Relaxed structures: FrRb4H5

In FrRb4H5, one H atom in 15 (site 1 of 3) was replaced by O, F or Cl. All runs used one cell of 30 atoms, in which the atoms and the lattice relaxed.

FrRb4H5 (Immm), relaxed in r2SCAN+D4:
{"group": "Immm", "cell": {"a": 4.281, "b": 6.107, "c": 21.483}, "sites": [["Fr", "2a", 0, 0, 0], ["H", "2d", 0, 0.5, 0], ["H", "4j", 0, 0.5, 0.1978], ["H", "4j", 0, 0.5, 0.39], ["Rb", "4i", 0, 0, 0.2034], ["Rb", "4i", 0, 0, 0.3978]]}

O substituting for H (site 1 of 3) in FrRb4H5 (Immm), 1 in 15, spin-polarized, relaxed in HSE06:
{"group": "C2/m", "cell": {"a": 7.446, "b": 21.707, "c": 10.567, "beta": 90.54}, "sites": [["Fr", "2b", 0, 0.5, 0], ["Fr", "4i", 0.1851, 0, 0.3428], ["H", "4h", 0, 0.1089, 0.5], ["H", "4h", 0, 0.3015, 0.5], ["H", "4i", 0.1545, 0, 0.8275], ["H", "8j", 0.1647, 0.3917, 0.8329], ["H", "8j", 0.1665, 0.1985, 0.834], ["O", "2d", 0, 0.5, 0.5], ["Rb", "4g", 0, 0.1024, 0], ["Rb", "4g", 0, 0.2971, 0], ["Rb", "8j", 0.1666, 0.203, 0.3327], ["Rb", "8j", 0.1686, 0.3979, 0.335]]}

O substituting for H (site 1 of 3) in FrRb4H5 (Immm), 1 in 15, spin-polarized, relaxed in PBEsol:
{"group": "C2/m", "cell": {"a": 7.264, "b": 21.283, "c": 10.337, "beta": 90.92}, "sites": [["Fr", "2c", 0, 0, 0.5], ["Fr", "4i", 0.1907, 0.5, 0.8468], ["H", "4g", 0, 0.1989, 0], ["H", "4g", 0, 0.3907, 0], ["H", "4i", 0.1496, 0.5, 0.3294], ["H", "8j", 0.1647, 0.1079, 0.3346], ["H", "8j", 0.1664, 0.3019, 0.3345], ["O", "2a", 0, 0, 0], ["Rb", "4h", 0, 0.2027, 0.5], ["Rb", "4h", 0, 0.3973, 0.5], ["Rb", "8j", 0.164, 0.0994, 0.8403], ["Rb", "8j", 0.1664, 0.2971, 0.8329]]}

O substituting for H (site 1 of 3) in FrRb4H5 (Immm), 1 in 15, spin-polarized, relaxed in r2SCAN:
{"group": "C2/m", "cell": {"a": 7.404, "b": 21.625, "c": 10.52, "beta": 90.69}, "sites": [["Fr", "2b", 0, 0.5, 0], ["Fr", "4i", 0.188, 0, 0.3448], ["H", "4h", 0, 0.1097, 0.5], ["H", "4h", 0, 0.3019, 0.5], ["H", "4i", 0.1515, 0, 0.8266], ["H", "8j", 0.1648, 0.3913, 0.8334], ["H", "8j", 0.1667, 0.1979, 0.8341], ["O", "2d", 0, 0.5, 0.5], ["Rb", "4g", 0, 0.1024, 0], ["Rb", "4g", 0, 0.2969, 0], ["Rb", "8j", 0.1664, 0.2033, 0.3326], ["Rb", "8j", 0.1675, 0.3987, 0.3365]]}

O substituting for H (site 1 of 3) in FrRb4H5 (Immm), 1 in 15, spin-polarized, relaxed in r2SCAN+D4:
{"group": "C2/m", "cell": {"a": 7.359, "b": 21.508, "c": 10.455, "beta": 90.7}, "sites": [["Fr", "2c", 0, 0, 0.5], ["Fr", "4i", 0.1877, 0.5, 0.8447], ["H", "4g", 0, 0.198, 0], ["H", "4g", 0, 0.3902, 0], ["H", "4i", 0.1513, 0.5, 0.3266], ["H", "8j", 0.1649, 0.1089, 0.3333], ["H", "8j", 0.1668, 0.3022, 0.3341], ["O", "2a", 0, 0, 0], ["Rb", "4h", 0, 0.2031, 0.5], ["Rb", "4h", 0, 0.3976, 0.5], ["Rb", "8j", 0.1664, 0.2967, 0.8327], ["Rb", "8j", 0.167, 0.1011, 0.8368]]}

F substituting for H (site 1 of 3) in FrRb4H5 (Immm), 1 in 15, relaxed in HSE06:
{"group": "C2/m", "cell": {"a": 7.491, "b": 21.574, "c": 10.571, "beta": 90.36}, "sites": [["F", "2c", 0, 0, 0.5], ["Fr", "2a", 0, 0, 0], ["Fr", "4i", 0.1752, 0.5, 0.6626], ["H", "4h", 0, 0.1972, 0.5], ["H", "4h", 0, 0.3912, 0.5], ["H", "4i", 0.1655, 0.5, 0.1702], ["H", "8j", 0.1659, 0.1088, 0.1677], ["H", "8j", 0.1681, 0.3024, 0.1671], ["Rb", "4g", 0, 0.2028, 0], ["Rb", "4g", 0, 0.3978, 0], ["Rb", "8j", 0.164, 0.1, 0.6626], ["Rb", "8j", 0.165, 0.2965, 0.6671]]}

F substituting for H (site 1 of 3) in FrRb4H5 (Immm), 1 in 15, relaxed in PBEsol:
{"group": "C2/m", "cell": {"a": 7.355, "b": 21.208, "c": 10.383, "beta": 90.3}, "sites": [["F", "2c", 0, 0, 0.5], ["Fr", "2a", 0, 0, 0], ["Fr", "4i", 0.1761, 0.5, 0.662], ["H", "4h", 0, 0.1972, 0.5], ["H", "4h", 0, 0.3914, 0.5], ["H", "4i", 0.1644, 0.5, 0.17], ["H", "8j", 0.1655, 0.1087, 0.1677], ["H", "8j", 0.1681, 0.3026, 0.1673], ["Rb", "4g", 0, 0.2027, 0], ["Rb", "4g", 0, 0.3982, 0], ["Rb", "8j", 0.1643, 0.0998, 0.6629], ["Rb", "8j", 0.1656, 0.2969, 0.6668]]}

F substituting for H (site 1 of 3) in FrRb4H5 (Immm), 1 in 15, relaxed in r2SCAN:
{"group": "C2/m", "cell": {"a": 7.461, "b": 21.491, "c": 10.532, "beta": 90.34}, "sites": [["F", "2b", 0, 0.5, 0], ["Fr", "2d", 0, 0.5, 0.5], ["Fr", "4i", 0.1764, 0, 0.1619], ["H", "4g", 0, 0.1094, 0], ["H", "4g", 0, 0.3033, 0], ["H", "4i", 0.1647, 0, 0.6705], ["H", "8j", 0.1658, 0.3905, 0.6677], ["H", "8j", 0.1686, 0.1969, 0.6674], ["Rb", "4h", 0, 0.1017, 0.5], ["Rb", "4h", 0, 0.2969, 0.5], ["Rb", "8j", 0.1634, 0.4008, 0.162], ["Rb", "8j", 0.165, 0.2037, 0.1669]]}

F substituting for H (site 1 of 3) in FrRb4H5 (Immm), 1 in 15, relaxed in r2SCAN+D4:
{"group": "C2/m", "cell": {"a": 7.416, "b": 21.371, "c": 10.467, "beta": 90.35}, "sites": [["F", "2b", 0, 0.5, 0], ["Fr", "2d", 0, 0.5, 0.5], ["Fr", "4i", 0.1767, 0, 0.1618], ["H", "4g", 0, 0.1096, 0], ["H", "4g", 0, 0.3033, 0], ["H", "4i", 0.1648, 0, 0.6706], ["H", "8j", 0.1658, 0.3904, 0.6678], ["H", "8j", 0.1685, 0.1969, 0.6673], ["Rb", "4h", 0, 0.1017, 0.5], ["Rb", "4h", 0, 0.2969, 0.5], ["Rb", "8j", 0.1636, 0.4008, 0.1621], ["Rb", "8j", 0.1649, 0.2038, 0.167]]}

Cl substituting for H (site 1 of 3) in FrRb4H5 (Immm), 1 in 15, relaxed in HSE06:
{"group": "C2/m", "cell": {"a": 7.631, "b": 21.902, "c": 10.723, "beta": 91.18}, "sites": [["Cl", "2b", 0, 0.5, 0], ["Fr", "2d", 0, 0.5, 0.5], ["Fr", "4i", 0.1409, 0, 0.1771], ["H", "4g", 0, 0.1097, 0], ["H", "4g", 0, 0.2998, 0], ["H", "4i", 0.1717, 0, 0.6576], ["H", "8j", 0.1639, 0.1997, 0.6658], ["H", "8j", 0.1691, 0.3899, 0.6652], ["Rb", "4h", 0, 0.1039, 0.5], ["Rb", "4h", 0, 0.2964, 0.5], ["Rb", "8j", 0.1674, 0.3922, 0.1741], ["Rb", "8j", 0.1699, 0.2018, 0.1652]]}

Cl substituting for H (site 1 of 3) in FrRb4H5 (Immm), 1 in 15, relaxed in PBEsol:
{"group": "C2/m", "cell": {"a": 7.507, "b": 21.492, "c": 10.539, "beta": 91.23}, "sites": [["Cl", "2b", 0, 0.5, 0], ["Fr", "2d", 0, 0.5, 0.5], ["Fr", "4i", 0.1413, 0, 0.1783], ["H", "4g", 0, 0.1094, 0], ["H", "4g", 0, 0.2999, 0], ["H", "4i", 0.173, 0, 0.6582], ["H", "8j", 0.1632, 0.1998, 0.6653], ["H", "8j", 0.1698, 0.3904, 0.665], ["Rb", "4h", 0, 0.1035, 0.5], ["Rb", "4h", 0, 0.2969, 0.5], ["Rb", "8j", 0.1688, 0.202, 0.1661], ["Rb", "8j", 0.1694, 0.3928, 0.1743]]}

Cl substituting for H (site 1 of 3) in FrRb4H5 (Immm), 1 in 15, relaxed in r2SCAN:
{"group": "C2/m", "cell": {"a": 7.608, "b": 21.835, "c": 10.689, "beta": 91.19}, "sites": [["Cl", "2c", 0, 0, 0.5], ["Fr", "2a", 0, 0, 0], ["Fr", "4i", 0.14, 0.5, 0.6777], ["H", "4h", 0, 0.1998, 0.5], ["H", "4h", 0, 0.3899, 0.5], ["H", "4i", 0.1727, 0.5, 0.1573], ["H", "8j", 0.1631, 0.3004, 0.1657], ["H", "8j", 0.169, 0.1105, 0.1654], ["Rb", "4g", 0, 0.2036, 0], ["Rb", "4g", 0, 0.3963, 0], ["Rb", "8j", 0.1679, 0.1076, 0.6744], ["Rb", "8j", 0.17, 0.298, 0.6652]]}

Cl substituting for H (site 1 of 3) in FrRb4H5 (Immm), 1 in 15, relaxed in r2SCAN+D4:
{"group": "C2/m", "cell": {"a": 7.562, "b": 21.707, "c": 10.622, "beta": 91.2}, "sites": [["Cl", "2c", 0, 0, 0.5], ["Fr", "2a", 0, 0, 0], ["Fr", "4i", 0.1396, 0.5, 0.6781], ["H", "4h", 0, 0.1996, 0.5], ["H", "4h", 0, 0.3897, 0.5], ["H", "4i", 0.1731, 0.5, 0.1573], ["H", "8j", 0.1628, 0.3004, 0.1655], ["H", "8j", 0.1691, 0.1106, 0.1653], ["Rb", "4g", 0, 0.2036, 0], ["Rb", "4g", 0, 0.3964, 0], ["Rb", "8j", 0.1686, 0.1076, 0.6747], ["Rb", "8j", 0.1698, 0.2979, 0.6654]]}
